Relaxed surfaces of MnCu11As4S13 (I-4)

Miller indices refer to the conventional cell with roughly a = 10.2 Å, c = 10.2 Å. A slab's termination, or an adsorbate's site, needn't be the most stable one. Unless it was free, the lattice is the bulk crystal's, which may come from another functional.

A (101) slab (4 As, 11 Cu, 1 Mn and 13 S atoms, net moment 4.2 μB), relaxed in RPBE with the first 14 atoms held:
29
Lattice="9.0353 0 0 2.9777 8.5305 0 0 0 20.0181" pbc="T T F"
S 6.768 0.247 8.939
As 1.723 4.271 8.937
S 9.661 2.243 8.98
Cu 7.406 2.432 8.958
S 6.058 4.301 8.988
Cu 4.747 6.198 8.97
As 7.43 8.414 8.987
Cu 4.733 3.361 10.626
Cu 7.378 5.229 10.635
S 9.651 5.271 10.745
Cu 1.556 1.136 10.83
S 3.903 1.257 10.757
S 3.958 7.369 10.756
Mn 10.575 7.509 10.83
S 4.058 7.08 6.993
S 9.819 5.345 7.142
S 3.788 1.106 7.165
Cu 1.532 0.589 7.691
Cu 11.016 7.333 7.693
Cu 7.833 5.015 7.938
Cu 4.716 2.891 7.982
As 8.07 1.814 12.092
Cu 1.85 3.931 12.206
Cu 7.926 8.267 12.192
S 4.053 4.275 12.597
S 6.863 6.285 12.576
As 4.604 6.478 12.865
S 1.038 1.97 13.012
S 10.059 8.491 12.967

A (101) slab (4 As, 11 Cu, 1 Mn and 13 S atoms, net moment 4.3 μB), relaxed in RPBE with the first 15 atoms held:
29
Lattice="9.0353 0 0 2.9777 8.5305 0 0 0 20.0181" pbc="T T F"
S 1.038 1.97 5.757
S 10.059 8.491 5.801
As 4.604 6.478 5.903
S 4.053 4.275 6.172
S 6.863 6.285 6.192
Cu 1.85 3.931 6.562
Cu 7.926 8.267 6.576
As 8.07 1.814 6.676
Cu 1.556 1.136 7.938
Mn 10.575 7.509 7.939
S 3.903 1.257 8.012
S 9.651 5.271 8.023
S 3.958 7.369 8.012
Cu 4.733 3.361 8.142
Cu 7.378 5.229 8.134
Cu 7.314 2.568 9.811
S 5.859 4.592 9.773
S 6.749 0.301 9.86
S 9.63 2.297 9.853
As 1.759 4.342 9.899
As 7.379 8.41 9.865
Cu 4.409 6.596 10.049
Cu 4.818 2.924 10.756
Cu 7.769 5.005 10.774
Cu 1.501 0.696 11.196
Cu 10.945 7.411 11.17
S 3.806 1.189 11.623
S 9.744 5.386 11.624
S 3.925 7.275 12.088

A (101) slab with O added as an adsorbate (4 As, 11 Cu, 1 Mn, 1 O and 13 S atoms, net moment 4.7 μB), relaxed in RPBE with the first 15 atoms held:
30
Lattice="9.0353 0 0 2.9777 8.5305 0 0 0 20.0181" pbc="T T F"
S 1.038 1.97 5.757
S 10.059 8.491 5.801
As 4.604 6.478 5.903
S 4.053 4.275 6.172
S 6.863 6.285 6.192
Cu 1.85 3.931 6.562
Cu 7.926 8.267 6.576
As 8.07 1.814 6.676
Cu 1.556 1.136 7.938
Mn 10.575 7.509 7.939
S 3.903 1.257 8.012
S 9.651 5.271 8.023
S 3.958 7.369 8.012
Cu 4.733 3.361 8.142
Cu 7.378 5.229 8.134
Cu 7.523 2.207 9.654
S 6.198 4.055 9.732
S 9.758 2.219 9.868
As 1.704 4.33 9.979
S 6.842 0.101 10.065
As 4.5 0.329 10.068
Cu 4.443 7.045 10.177
O 6.743 7.315 10.263
Cu 4.089 3.645 10.574
Cu 7.601 5.546 10.746
Cu 1.706 0.961 11.507
Cu 10.816 7.074 11.46
S 3.849 1.73 11.744
S 9.558 5.215 11.705
S 3.761 7.623 12.182

A (101) slab with O added as an adsorbate (4 As, 11 Cu, 1 Mn, 1 O and 13 S atoms, net moment 3.3 μB), relaxed in RPBE with the first 14 atoms held:
30
Lattice="9.0353 0 0 2.9777 8.5305 0 0 0 20.0181" pbc="T T F"
S 4.058 7.08 5.743
S 3.788 1.106 5.915
S 9.819 5.345 5.892
Cu 1.532 0.589 6.441
Cu 11.016 7.333 6.443
Cu 4.716 2.891 6.732
Cu 7.833 5.015 6.688
S 6.768 0.247 7.689
S 9.661 2.243 7.73
Cu 7.406 2.432 7.708
As 1.723 4.271 7.687
S 6.058 4.301 7.738
Cu 4.747 6.198 7.72
As 7.43 8.414 7.737
S 9.541 5.184 9.518
S 3.879 7.293 9.521
S 3.856 1.213 9.622
Mn 10.502 7.393 9.628
Cu 1.546 1.062 9.688
Cu 7.258 4.765 9.9
As 7.696 1.849 10.602
Cu 4.741 2.988 10.714
Cu 7.735 8.183 11.029
Cu 1.606 3.96 11.106
O 6.678 3.158 11.208
S 6.663 6.278 11.53
S 0.712 1.994 11.658
As 4.431 6.626 11.745
S 9.868 8.415 11.673
S 3.617 4.47 11.933

A (101) slab (4 As, 11 Cu, 1 Mn and 13 S atoms, net moment 4.2 μB), relaxed in RPBE with the first 14 atoms held:
29
Lattice="9.0353 0 0 2.9777 8.5305 0 0 0 20.0181" pbc="T T F"
S 4.058 7.08 5.743
S 3.788 1.106 5.915
S 9.819 5.345 5.892
Cu 1.532 0.589 6.441
Cu 11.016 7.333 6.443
Cu 4.716 2.891 6.732
Cu 7.833 5.015 6.688
S 6.768 0.247 7.689
S 9.661 2.243 7.73
Cu 7.406 2.432 7.708
As 1.723 4.271 7.687
S 6.058 4.301 7.738
Cu 4.747 6.198 7.72
As 7.43 8.414 7.737
Cu 4.733 3.382 9.483
Cu 7.39 5.205 9.474
S 9.69 5.216 9.546
S 3.897 1.254 9.554
S 4.011 7.322 9.55
Mn 10.627 7.474 9.6
Cu 1.445 1.177 9.711
As 8.11 1.835 10.869
Cu 1.905 3.922 11.024
Cu 7.944 8.272 10.956
S 6.903 6.288 11.393
S 4.097 4.276 11.454
As 4.644 6.486 11.68
S 10.087 8.497 11.71
S 1.047 1.997 11.869
